Relaxed structures from a DFT study of MoOF4 adsorbed on Mo(110)

They can include metastable forms and reference structures, such as a clean host or a free molecule. Learned potentials proposed many of the starting structures, and made any amorphous part.

A slab (F4Mo65O), relaxed in rev-vdW-DF2 with the first 32 atoms held:
70
Lattice="10.9074 0 0 -3.6358 10.2836 0 0 0 22.5" pbc="T T F"
Mo 0 0 6
Mo 2.727 0 6
Mo 5.454 0 6
Mo 8.181 0 6
Mo -0.909 2.571 6
Mo 1.818 2.571 6
Mo 4.545 2.571 6
Mo 7.272 2.571 6
Mo -1.818 5.142 6
Mo 0.909 5.142 6
Mo 3.636 5.142 6
Mo 6.363 5.142 6
Mo -2.727 7.713 6
Mo 0 7.713 6
Mo 2.727 7.713 6
Mo 5.454 7.713 6
Mo 0.909 1.285 8.226
Mo 3.636 1.285 8.226
Mo 6.363 1.285 8.226
Mo 9.089 1.285 8.226
Mo 0 3.856 8.226
Mo 2.727 3.856 8.226
Mo 5.454 3.856 8.226
Mo 8.181 3.856 8.226
Mo -0.909 6.427 8.226
Mo 1.818 6.427 8.226
Mo 4.545 6.427 8.226
Mo 7.272 6.427 8.226
Mo -1.818 8.998 8.226
Mo 0.909 8.998 8.226
Mo 3.636 8.998 8.226
Mo 6.363 8.998 8.226
Mo 10.904 0.005 10.445
Mo -1.802 5.119 10.449
Mo 8.164 7.668 10.422
Mo 2.729 0.003 10.482
Mo 5.439 0.007 10.481
Mo 8.18 0.004 10.456
Mo -0.88 2.553 10.477
Mo 1.834 2.554 10.484
Mo 4.558 2.588 10.451
Mo 7.28 2.57 10.468
Mo 0.906 5.137 10.463
Mo 6.361 5.133 10.47
Mo 3.632 5.151 10.455
Mo -0.016 7.709 10.478
Mo 2.707 7.733 10.48
Mo 5.445 7.721 10.459
Mo 6.403 1.291 12.585
Mo 9.124 1.273 12.587
Mo 0.012 3.896 12.598
Mo 2.737 3.896 12.596
Mo 5.486 3.882 12.577
Mo 8.213 3.873 12.598
Mo 1.9 6.393 12.58
Mo 4.562 6.433 12.613
Mo 7.267 6.419 12.554
Mo -1.929 9.024 12.561
Mo 3.623 9.006 12.596
Mo 6.354 8.998 12.596
Mo 3.679 1.395 12.662
Mo -0.86 6.421 12.67
Mo 0.924 1.285 12.783
Mo 0.926 9.014 12.793
O -0.711 8.04 13.914
Mo -0.888 10.003 14.728
F 3.794 1.437 14.794
F 1.21 1.139 14.869
F 1.021 9.376 14.99
F -2.112 9.104 15.855

A slab (F4Mo65O), relaxed in rev-vdW-DF2 with the first 32 atoms held:
70
Lattice="10.9074 0 0 -3.6358 10.2836 0 0 0 22.5" pbc="T T F"
Mo 0 0 6
Mo 2.727 0 6
Mo 5.454 0 6
Mo 8.181 0 6
Mo -0.909 2.571 6
Mo 1.818 2.571 6
Mo 4.545 2.571 6
Mo 7.272 2.571 6
Mo -1.818 5.142 6
Mo 0.909 5.142 6
Mo 3.636 5.142 6
Mo 6.363 5.142 6
Mo -2.727 7.713 6
Mo 0 7.713 6
Mo 2.727 7.713 6
Mo 5.454 7.713 6
Mo 0.909 1.285 8.226
Mo 3.636 1.285 8.226
Mo 6.363 1.285 8.226
Mo 9.089 1.285 8.226
Mo 0 3.856 8.226
Mo 2.727 3.856 8.226
Mo 5.454 3.856 8.226
Mo 8.181 3.856 8.226
Mo -0.909 6.427 8.226
Mo 1.818 6.427 8.226
Mo 4.545 6.427 8.226
Mo 7.272 6.427 8.226
Mo -1.818 8.998 8.226
Mo 0.909 8.998 8.226
Mo 3.636 8.998 8.226
Mo 6.363 8.998 8.226
Mo 6.328 5.113 10.434
Mo 3.612 5.151 10.44
Mo 2.733 0.024 10.452
Mo 5.459 -0.001 10.462
Mo -0.908 2.575 10.454
Mo 1.812 2.583 10.462
Mo 4.535 2.568 10.469
Mo 7.28 2.563 10.468
Mo 9.084 5.139 10.46
Mo 0.893 5.158 10.461
Mo -2.722 7.714 10.465
Mo -0.024 7.731 10.488
Mo 2.728 7.707 10.465
Mo 5.468 7.693 10.492
Mo -3.618 10.277 10.466
Mo 4.561 10.28 10.47
Mo 5.413 3.845 12.541
Mo 9.111 1.245 12.602
Mo 0.894 1.326 12.589
Mo 3.635 1.302 12.577
Mo 6.353 1.298 12.614
Mo 8.214 3.816 12.597
Mo -0.003 3.879 12.591
Mo 2.725 3.898 12.602
Mo 7.273 6.306 12.606
Mo 1.883 6.448 12.595
Mo 0.912 9.022 12.592
Mo 3.571 9.078 12.582
Mo -0.871 6.436 12.677
Mo 4.523 6.485 12.697
Mo 6.354 9.018 12.703
Mo -1.813 9.069 12.744
O 6 7.361 13.928
F 7.572 5.575 14.693
Mo 8.027 7.573 14.707
F -1.091 6.64 14.831
F -1.595 9.174 14.841
F 7.053 8.698 15.883

A slab (F4Mo65O), relaxed in rev-vdW-DF2 with the first 32 atoms held:
70
Lattice="10.9074 0 0 -3.6358 10.2836 0 0 0 22.5" pbc="T T F"
Mo 0 0 6
Mo 2.727 0 6
Mo 5.454 0 6
Mo 8.181 0 6
Mo -0.909 2.571 6
Mo 1.818 2.571 6
Mo 4.545 2.571 6
Mo 7.272 2.571 6
Mo -1.818 5.142 6
Mo 0.909 5.142 6
Mo 3.636 5.142 6
Mo 6.363 5.142 6
Mo -2.727 7.713 6
Mo 0 7.713 6
Mo 2.727 7.713 6
Mo 5.454 7.713 6
Mo 0.909 1.285 8.226
Mo 3.636 1.285 8.226
Mo 6.363 1.285 8.226
Mo 9.089 1.285 8.226
Mo 0 3.856 8.226
Mo 2.727 3.856 8.226
Mo 5.454 3.856 8.226
Mo 8.181 3.856 8.226
Mo -0.909 6.427 8.226
Mo 1.818 6.427 8.226
Mo 4.545 6.427 8.226
Mo 7.272 6.427 8.226
Mo -1.818 8.998 8.226
Mo 0.909 8.998 8.226
Mo 3.636 8.998 8.226
Mo 6.363 8.998 8.226
Mo 7.24 2.538 10.427
Mo 4.515 2.577 10.44
Mo 0.015 7.741 10.442
Mo 0.004 0.004 10.453
Mo 2.72 0.009 10.465
Mo 1.792 2.593 10.468
Mo 9.991 2.574 10.458
Mo 3.635 5.138 10.462
Mo 6.381 5.115 10.49
Mo 9.086 5.141 10.479
Mo 0.881 5.16 10.486
Mo -2.707 7.697 10.475
Mo 2.738 7.713 10.457
Mo 5.481 7.7 10.478
Mo 1.813 10.281 10.464
Mo 4.556 10.271 10.463
Mo 6.33 1.266 12.54
Mo 9.124 1.243 12.59
Mo 0.901 1.329 12.587
Mo 3.633 1.327 12.598
Mo 8.159 3.692 12.628
Mo 2.767 3.885 12.59
Mo 1.847 6.459 12.597
Mo 4.481 6.504 12.574
Mo -1.817 9.048 12.585
Mo 0.928 9.034 12.576
Mo 3.634 9.014 12.616
Mo 6.382 8.982 12.59
Mo -0.002 3.893 12.715
Mo 5.414 3.894 12.673
Mo -0.826 6.549 12.695
Mo 7.316 6.466 12.785
O 6.845 4.696 13.911
Mo 8.857 5.103 14.636
F 8.491 3.1 14.771
F -0.216 4.167 14.83
F -0.751 6.657 14.825
F 7.666 6.684 15.019

A slab (F4Mo65O), relaxed in rev-vdW-DF2 with the first 32 atoms held:
70
Lattice="10.9074 0 0 -3.6358 10.2836 0 0 0 22.5" pbc="T T F"
Mo 0 0 6
Mo 2.727 0 6
Mo 5.454 0 6
Mo 8.181 0 6
Mo -0.909 2.571 6
Mo 1.818 2.571 6
Mo 4.545 2.571 6
Mo 7.272 2.571 6
Mo -1.818 5.142 6
Mo 0.909 5.142 6
Mo 3.636 5.142 6
Mo 6.363 5.142 6
Mo -2.727 7.713 6
Mo 0 7.713 6
Mo 2.727 7.713 6
Mo 5.454 7.713 6
Mo 0.909 1.285 8.226
Mo 3.636 1.285 8.226
Mo 6.363 1.285 8.226
Mo 9.089 1.285 8.226
Mo 0 3.856 8.226
Mo 2.727 3.856 8.226
Mo 5.454 3.856 8.226
Mo 8.181 3.856 8.226
Mo -0.909 6.427 8.226
Mo 1.818 6.427 8.226
Mo 4.545 6.427 8.226
Mo 7.272 6.427 8.226
Mo -1.818 8.998 8.226
Mo 0.909 8.998 8.226
Mo 3.636 8.998 8.226
Mo 6.363 8.998 8.226
Mo 5.471 0.002 10.438
Mo 8.182 -0.001 10.449
Mo 6.356 5.138 10.444
Mo 2.733 -0.001 10.464
Mo 10.902 0.005 10.458
Mo 1.818 2.569 10.457
Mo 4.546 2.566 10.467
Mo 7.276 2.576 10.469
Mo 9.993 2.568 10.455
Mo 0.908 5.137 10.458
Mo 3.638 5.138 10.451
Mo 9.077 5.148 10.47
Mo -2.716 7.708 10.52
Mo -0.007 7.726 10.487
Mo 2.719 7.721 10.457
Mo 5.464 7.707 10.483
Mo 9.097 1.235 12.607
Mo 0.894 1.304 12.584
Mo 3.657 1.3 12.565
Mo 6.361 1.254 12.594
Mo 0.012 3.828 12.588
Mo 2.73 3.828 12.616
Mo 5.461 3.872 12.583
Mo 8.171 3.861 12.595
Mo 1.929 6.346 12.571
Mo 4.535 6.396 12.574
Mo 3.551 9 12.608
Mo 6.24 9.042 12.63
Mo -0.826 6.325 12.743
Mo 7.344 6.438 12.734
Mo 0.921 8.963 12.668
Mo -1.87 9.083 12.677
O -0.485 8.101 13.907
F 6.553 7.67 14.394
Mo -2.181 7.225 14.767
F -0.709 5.855 14.945
F -2.434 9.225 14.871
F 7.865 6.183 16.072

A slab (F4Mo65O), relaxed in rev-vdW-DF2 with the first 32 atoms held:
70
Lattice="10.9074 0 0 -3.6358 10.2836 0 0 0 22.5" pbc="T T F"
Mo 0 0 6
Mo 2.727 0 6
Mo 5.454 0 6
Mo 8.181 0 6
Mo -0.909 2.571 6
Mo 1.818 2.571 6
Mo 4.545 2.571 6
Mo 7.272 2.571 6
Mo -1.818 5.142 6
Mo 0.909 5.142 6
Mo 3.636 5.142 6
Mo 6.363 5.142 6
Mo -2.727 7.713 6
Mo 0 7.713 6
Mo 2.727 7.713 6
Mo 5.454 7.713 6
Mo 0.909 1.285 8.226
Mo 3.636 1.285 8.226
Mo 6.363 1.285 8.226
Mo 9.089 1.285 8.226
Mo 0 3.856 8.226
Mo 2.727 3.856 8.226
Mo 5.454 3.856 8.226
Mo 8.181 3.856 8.226
Mo -0.909 6.427 8.226
Mo 1.818 6.427 8.226
Mo 4.545 6.427 8.226
Mo 7.272 6.427 8.226
Mo -1.818 8.998 8.226
Mo 0.909 8.998 8.226
Mo 3.636 8.998 8.226
Mo 6.363 8.998 8.226
Mo 1.783 2.542 10.434
Mo 9.975 2.58 10.44
Mo 5.455 0.004 10.454
Mo 8.175 0.012 10.462
Mo 4.54 2.568 10.461
Mo 7.256 2.587 10.461
Mo -1.816 5.136 10.465
Mo 0.923 5.122 10.492
Mo 3.641 5.143 10.465
Mo 6.338 5.16 10.488
Mo -2.722 7.712 10.462
Mo 0.016 7.709 10.47
Mo 2.745 7.706 10.466
Mo 5.46 7.737 10.452
Mo -0.901 10.276 10.468
Mo 7.262 10.28 10.469
Mo 0.868 1.274 12.541
Mo 3.67 1.246 12.597
Mo 6.36 1.308 12.591
Mo 9.087 1.327 12.602
Mo 2.728 3.735 12.606
Mo 8.245 3.877 12.595
Mo -0.974 6.507 12.582
Mo 7.274 6.451 12.593
Mo -1.827 9.011 12.614
Mo 0.93 8.957 12.603
Mo 3.62 9.039 12.589
Mo 6.362 9.014 12.577
Mo -0.021 3.914 12.698
Mo 5.492 3.865 12.677
Mo 1.809 6.447 12.703
Mo 4.549 6.497 12.744
O 1.456 4.791 13.928
F 3.027 3.003 14.693
Mo 3.483 5.001 14.707
F 5.272 4.068 14.832
F 4.768 6.602 14.841
F 2.51 6.123 15.888
